Relaxed structures from a DFT study of OH adsorbed on a free monolayer of WSe2

They can include metastable forms and reference structures, such as a clean host or a free molecule. Learned potentials proposed many of the starting structures, and made any amorphous part.

A slab (HOSe32W16, net moment 1 μB), relaxed in r2SCAN+rVV10 with the first atom held:
50
Lattice="13.1999 0 0 -6.5999 11.4314 0 0 0 20" pbc="T T F"
Se 1.65 0.953 5
Se 4.953 0.956 4.999
Se 8.25 0.956 5.005
Se 11.547 0.955 5
Se -0.005 3.81 4.997
Se 3.304 3.81 4.997
Se 6.6 3.816 5.006
Se 9.9 3.816 5.007
Se -1.647 6.673 5.009
Se 1.65 6.674 5.013
Se 4.95 6.673 5.009
Se 8.251 6.671 5.008
Se -3.299 9.525 5.004
Se 0.002 9.528 5.003
Se 3.298 9.53 5.002
Se 6.6 9.526 5.004
W -0.002 1.905 6.664
W 3.302 1.905 6.664
W 6.599 1.909 6.668
W 9.901 1.909 6.668
W 1.648 4.748 6.657
W -1.647 4.768 6.671
W 4.948 4.766 6.671
W 8.25 4.767 6.672
W -3.298 7.622 6.673
W -0.003 7.632 6.68
W 3.305 7.635 6.675
W 6.601 7.623 6.673
W -4.95 10.48 6.666
W -1.648 10.484 6.665
W 1.65 10.481 6.67
W 4.949 10.484 6.666
Se 1.65 0.954 8.328
Se 4.95 0.955 8.331
Se 8.25 0.957 8.333
Se 11.55 0.955 8.332
Se -0.001 3.806 8.331
Se 3.3 3.807 8.33
Se 6.599 3.812 8.334
Se 9.901 3.813 8.334
Se -1.65 6.67 8.343
Se 1.649 6.689 8.315
Se 4.952 6.67 8.338
Se 8.252 6.671 8.338
Se -3.298 9.531 8.332
Se -0.006 9.541 8.337
Se 3.304 9.539 8.338
Se 6.6 9.532 8.333
O 1.425 7.617 10.256
H 1.972 7.027 10.797

A slab (HOSe32W16, net moment 1 μB), relaxed in r2SCAN+rVV10 with the first atom held:
50
Lattice="13.1999 0 0 -6.5999 11.4314 0 0 0 20" pbc="T T F"
Se 1.65 0.953 5
Se 4.948 0.953 5.012
Se 8.255 0.952 4.995
Se 11.551 0.953 4.998
Se 0.003 3.814 5.002
Se 3.299 3.812 5.007
Se 6.601 3.817 4.996
Se 9.902 3.814 4.998
Se -1.647 6.673 5.002
Se 1.649 6.671 5.006
Se 4.948 6.669 5.004
Se 8.248 6.672 4.997
Se -3.3 9.531 5.001
Se -0.003 9.53 5.007
Se 3.297 9.527 5.004
Se 6.6 9.528 5.002
W -0.001 1.905 6.664
W 3.288 1.906 6.673
W 6.616 1.914 6.656
W 9.904 1.907 6.662
W -1.649 4.766 6.664
W 1.65 4.766 6.671
W 4.951 4.763 6.669
W 8.252 4.769 6.662
W -3.303 7.623 6.662
W 0.001 7.626 6.671
W 3.299 7.622 6.669
W 6.6 7.622 6.666
W -4.95 10.481 6.668
W -1.656 10.474 6.678
W 1.647 10.482 6.669
W 4.949 10.481 6.666
Se 4.935 0.944 8.314
Se 1.64 0.953 8.336
Se 8.257 0.957 8.329
Se 11.55 0.955 8.329
Se -0.002 3.811 8.331
Se 3.3 3.815 8.337
Se 6.605 3.815 8.329
Se 9.901 3.813 8.326
Se -1.653 6.671 8.33
Se 1.649 6.672 8.335
Se 4.951 6.67 8.332
Se 8.251 6.671 8.329
Se -3.307 9.517 8.335
Se 0.001 9.529 8.34
Se 3.3 9.529 8.332
Se 6.599 9.528 8.331
O 4.244 0.278 10.263
H 4.496 1.042 10.803

A slab (HOSe32W16, net moment 1 μB), relaxed in r2SCAN+rVV10 with the first atom held:
50
Lattice="13.1999 0 0 -6.5999 11.4314 0 0 0 20" pbc="T T F"
Se 1.65 0.953 5
Se 4.947 0.953 4.995
Se 8.25 0.95 4.996
Se 11.552 0.953 4.996
Se 0 3.814 5.002
Se 3.3 3.813 5.002
Se 6.597 3.808 4.994
Se 9.905 3.807 4.993
Se -1.653 6.67 5.005
Se 1.649 6.669 5.004
Se 4.95 6.67 5.004
Se 8.25 6.671 5.009
Se -3.302 9.526 4.999
Se -0.001 9.522 5
Se 3.3 9.523 5
Se 6.602 9.528 4.997
W -0.001 1.906 6.664
W 3.301 1.906 6.663
W 6.598 1.902 6.66
W 9.902 1.902 6.66
W 8.252 4.746 6.654
W -1.653 4.765 6.667
W 1.65 4.764 6.667
W 4.952 4.764 6.666
W -3.297 7.63 6.675
W -0.002 7.619 6.669
W 3.299 7.62 6.668
W 6.596 7.632 6.67
W -4.95 10.479 6.665
W -1.651 10.481 6.66
W 1.65 10.477 6.662
W 4.952 10.481 6.661
Se 1.65 0.954 8.328
Se 4.95 0.952 8.327
Se 8.25 0.951 8.324
Se 11.55 0.952 8.327
Se -0.001 3.81 8.33
Se 3.301 3.81 8.33
Se 6.6 3.805 8.326
Se 9.901 3.804 8.327
Se -1.651 6.668 8.338
Se 1.649 6.669 8.333
Se 4.948 6.668 8.334
Se 8.25 6.687 8.311
Se -3.294 9.538 8.332
Se -0.002 9.529 8.328
Se 3.301 9.529 8.328
Se 6.597 9.536 8.334
O 8.468 7.619 10.255
H 7.948 7.011 10.802
